Relaxed surfaces of PrAu2In (Fm-3m)

Miller indices refer to the conventional cell with roughly a = 7.0 Å. A slab's termination, or an adsorbate's site, needn't be the most stable one. Unless it was free, the lattice is the bulk crystal's, which may come from another functional.

A (110) slab (12 Au, 6 In and 6 Pr atoms), relaxed in PBEsol:
24
Lattice="4.9867 0 0 0 7.0523 0 0 0 28.0269" pbc="T T F"
Pr 0 0 7.651
In 0 3.526 7.808
Au 2.493 1.855 7.87
Au 2.493 5.198 7.87
Au 0 1.702 10.124
Au 0 5.351 10.124
In 2.493 0 10.251
Pr 2.493 3.526 10.392
Pr 0 0 12.665
In 0 3.526 12.707
Au 2.493 1.746 12.887
Au 2.493 5.307 12.887
Au 0 1.78 15.14
Au 0 5.272 15.14
In 2.493 0 15.319
Pr 2.493 3.526 15.361
Pr 0 0 17.635
In 0 3.526 17.776
Au 2.493 1.824 17.903
Au 2.493 5.228 17.903
In 2.493 0 20.219
Au 0 1.672 20.156
Au 0 5.381 20.156
Pr 2.493 3.526 20.376

A (111) slab (16 Au, 8 In and 8 Pr atoms), relaxed in PBEsol:
32
Lattice="4.9867 0 0 0 8.6373 0 0 0 31.8466" pbc="T T F"
In 0 2.821 8.139
Au 2.493 1.484 8.751
Au 0 5.616 9.094
Pr 2.493 4.206 9.816
Pr 0 8.603 9.768
Au 2.493 7.125 10.497
Au 0 2.781 11.111
In 2.493 1.305 11.792
In 0 5.679 11.952
Au 2.493 4.111 12.816
Au 0 0.055 12.857
Pr 2.493 7.051 13.701
Pr 0 2.901 14.103
Au 2.493 1.244 14.711
Au 0 5.849 15.069
In 2.493 4.334 15.943
In 0 8.621 15.904
Au 2.493 7.107 16.777
Au 0 3.075 17.136
Pr 2.493 1.418 17.744
Pr 0 5.905 18.146
Au 0 0.207 19.03
Au 2.493 4.263 18.989
In 2.493 7.277 19.895
In 0 3.014 20.055
Au 2.493 1.538 20.735
Au 0 5.831 21.349
Pr 0 0.113 22.03
Pr 2.493 4.353 22.078
Au 2.493 7.34 22.752
Au 0 2.835 23.095
In 2.493 1.497 23.708

A (331) slab (28 Au, 14 In and 14 Pr atoms), relaxed in PBEsol:
56
Lattice="4.9867 0 0 0 21.7367 0 0 0 26.8854" pbc="T T F"
In 0 3.559 8.076
Au 2.493 2.005 8.397
Pr 0 0.219 8.46
Pr 2.493 10.866 8.738
Au 2.493 20.231 8.88
Au 0 12.495 8.985
Au 0 9.062 9.057
Au 0 6.12 9.182
Au 2.493 17.187 9.246
In 0 18.609 9.292
In 2.493 7.536 9.488
Pr 0 15.299 9.981
Pr 2.493 4.317 10.241
Au 2.493 13.407 10.508
Au 0 2.364 10.691
In 2.493 0.681 11.006
Au 0 20.777 11.254
In 0 11.229 11.385
Au 2.493 9.691 11.501
Pr 2.493 18.957 11.636
Pr 0 7.906 11.844
Au 0 17.251 12.241
Au 2.493 6.302 12.487
In 2.493 15.476 12.561
Au 0 13.85 12.714
In 0 4.507 12.785
Au 2.493 2.905 13.025
Pr 0 1.144 13.443
Pr 2.493 12.012 13.443
Au 2.493 21.12 13.86
In 0 19.518 14.1
Au 0 10.175 14.171
In 2.493 8.549 14.324
Au 2.493 17.723 14.398
Au 0 6.774 14.645
Pr 0 16.119 15.042
Pr 2.493 5.068 15.249
Au 2.493 14.334 15.384
In 0 12.796 15.5
Au 0 3.248 15.631
In 2.493 1.607 15.879
Au 0 21.661 16.194
Au 2.493 10.618 16.377
Pr 2.493 19.708 16.645
Pr 0 8.726 16.905
In 2.493 16.488 17.397
In 0 5.416 17.593
Au 2.493 6.838 17.639
Au 0 17.905 17.703
Au 0 14.963 17.828
Au 0 11.53 17.9
Au 2.493 3.794 18.005
Pr 2.493 13.159 18.148
Pr 0 2.069 18.425
Au 2.493 0.283 18.488
In 0 20.465 18.81

A (211) slab (16 Au, 8 In and 8 Pr atoms), relaxed in PBEsol with the first 16 atoms held:
32
Lattice="4.9867 0 0 0 12.215 0 0 0 25.6368" pbc="T T F"
In 2.493 2.036 10.659
Au 2.493 5.09 10.659
Pr 2.493 8.143 10.659
Au 2.493 11.197 10.659
Au 0 1.018 12.099
Pr 0 4.072 12.099
Au 0 7.125 12.099
In 0 10.179 12.099
Pr 2.493 0 13.538
Au 2.493 3.054 13.538
In 2.493 6.107 13.538
Au 2.493 9.161 13.538
In 0 2.036 14.978
Au 0 5.09 14.978
Pr 0 8.143 14.978
Au 0 11.197 14.978
Pr 2.493 4.027 7.891
Au 2.493 7.162 7.948
In 2.493 10.127 7.891
Au 2.493 0.956 8.045
Au 0 8.83 8.378
Au 0 2.868 9.065
In 0 6.028 9.126
Pr 0 11.964 9.153
Pr 2.493 4.323 16.484
In 2.493 10.259 16.511
Au 2.493 1.203 16.572
Au 2.493 7.457 17.259
Au 0 3.115 17.592
Pr 0 0.045 17.746
In 0 6.159 17.745
Au 0 9.125 17.689
